Relaxed structures: Mg3Sb2P4

Superlattices of Mg3Sb2P4 and Mg3Sb2As4 were built with (001) interfaces. Each has n planes of P and then n of As, and n was varied. Indices refer to the conventional cell of the ordered crystal (P-43m). Each stands free: its atoms and lattice relaxed, so the two kinds of layer share one in-plane lattice. The two pure crystals are given unstrained, in the same structure.

Mg3Sb2P4 (P-43m), relaxed in r2SCAN (VASP):
{"group": "P-43m", "cell": {"a": 6.126}, "sites": [["Mg", "3d", 0, 0, 0.5], ["P", "4e", 0.2474, 0.2474, 0.2474], ["Sb", "1a", 0, 0, 0], ["Sb", "1b", 0.5, 0.5, 0.5]]}

Mg3Sb2P4 (P-43m), relaxed in rVV10 (VASP):
{"group": "P-43m", "cell": {"a": 6.195}, "sites": [["Mg", "3d", 0, 0, 0.5], ["P", "4e", 0.2471, 0.2471, 0.2471], ["Sb", "1a", 0, 0, 0], ["Sb", "1b", 0.5, 0.5, 0.5]]}

Mg3Sb2P4 (P-43m), relaxed in vdW-DF-cx (SIESTA):
{"group": "P-43m", "cell": {"a": 6.174}, "sites": [["Mg", "3d", 0, 0, 0.5], ["P", "4e", 0.2489, 0.2489, 0.2489], ["Sb", "1a", 0, 0, 0], ["Sb", "1b", 0.5, 0.5, 0.5]]}

Mg3Sb2As2P2 (Cmm2), 1 + 1 superlattice, relaxed in PBEsol (Quantum ESPRESSO):
{"group": "Cmm2", "cell": {"a": 8.671, "b": 8.828, "c": 6.224}, "sites": [["As", "4e", 0, 0.2534, 0.2485], ["Mg", "2a", 0, 0, 0.5037], ["Mg", "4c", 0.25, 0.25, 0.9828], ["P", "4d", 0.2467, 0, 0.7512], ["Sb", "2a", 0, 0, 0.0069], ["Sb", "2b", 0, 0.5, 0.5243]]}

Mg3Sb2As2P2 (Cmm2), 1 + 1 superlattice, relaxed in rVV10 (VASP):
{"group": "Cmm2", "cell": {"a": 8.784, "b": 8.978, "c": 6.345}, "sites": [["As", "4e", 0, 0.2536, 0.2461], ["Mg", "2a", 0, 0, 0.5056], ["Mg", "4c", 0.25, 0.25, 0.9792], ["P", "4d", 0.2451, 0, 0.752], ["Sb", "2a", 0, 0, 0.0129], ["Sb", "2b", 0, 0.5, 0.527]]}

Mg3Sb2As2P2 (Cmm2), 1 + 1 superlattice, relaxed in vdW-DF-cx (SIESTA):
{"group": "Cmm2", "cell": {"a": 8.77, "b": 8.917, "c": 6.3}, "sites": [["As", "4e", 0, 0.2548, 0.2477], ["Mg", "2a", 0, 0, 0.5028], ["Mg", "4c", 0.25, 0.25, 0.9824], ["P", "4d", 0.246, 0, 0.7504], ["Sb", "2a", 0, 0, 0.0098], ["Sb", "2b", 0, 0.5, 0.5263]]}

Mg3Sb2As2P2 (P-42m), 2 + 2 superlattice, relaxed in PBEsol (Quantum ESPRESSO):
{"group": "P-42m", "cell": {"a": 6.189, "c": 12.456}, "sites": [["As", "4n", 0.2509, 0.2509, 0.8701], ["Mg", "1a", 0, 0, 0], ["Mg", "1c", 0, 0, 0.5], ["Mg", "4m", 0, 0.5, 0.2618], ["P", "4n", 0.2484, 0.2484, 0.3791], ["Sb", "1b", 0.5, 0.5, 0.5], ["Sb", "1d", 0.5, 0.5, 0], ["Sb", "2g", 0, 0, 0.256]]}

Mg3Sb2As2P2 (P-42m), 2 + 2 superlattice, relaxed in rVV10 (VASP):
{"group": "P-42m", "cell": {"a": 6.289, "c": 12.668}, "sites": [["As", "4n", 0.2505, 0.2505, 0.8693], ["Mg", "1a", 0, 0, 0], ["Mg", "1c", 0, 0, 0.5], ["Mg", "4m", 0, 0.5, 0.2633], ["P", "4n", 0.2465, 0.2465, 0.3789], ["Sb", "1b", 0.5, 0.5, 0.5], ["Sb", "1d", 0.5, 0.5, 0], ["Sb", "2g", 0, 0, 0.2559]]}

Mg3Sb2As2P2 (P-42m), 2 + 2 superlattice, relaxed in vdW-DF-cx (SIESTA):
{"group": "P-42m", "cell": {"a": 6.261, "c": 12.588}, "sites": [["As", "4n", 0.2513, 0.2513, 0.8703], ["Mg", "1a", 0, 0, 0], ["Mg", "1c", 0, 0, 0.5], ["Mg", "4m", 0, 0.5, 0.2614], ["P", "4n", 0.2484, 0.2484, 0.379], ["Sb", "1b", 0.5, 0.5, 0.5], ["Sb", "1d", 0.5, 0.5, 0], ["Sb", "2g", 0, 0, 0.2556]]}

Mg3Sb2As4 (P-43m), relaxed in PBEsol (Quantum ESPRESSO):
{"group": "P-43m", "cell": {"a": 6.302}, "sites": [["As", "4e", 0.25, 0.25, 0.25], ["Mg", "3d", 0, 0, 0.5], ["Sb", "1a", 0, 0, 0], ["Sb", "1b", 0.5, 0.5, 0.5]]}

Mg3Sb2As4 (P-43m), relaxed in rVV10 (VASP):
{"group": "P-43m", "cell": {"a": 6.416}, "sites": [["As", "4e", 0.2491, 0.2491, 0.2491], ["Mg", "3d", 0, 0, 0.5], ["Sb", "1a", 0, 0, 0], ["Sb", "1b", 0.5, 0.5, 0.5]]}

Mg3Sb2As4 (P-43m), relaxed in vdW-DF-cx (SIESTA):
{"group": "P-43m", "cell": {"a": 6.373}, "sites": [["As", "4e", 0.2501, 0.2501, 0.2501], ["Mg", "3d", 0, 0, 0.5], ["Sb", "1a", 0, 0, 0], ["Sb", "1b", 0.5, 0.5, 0.5]]}
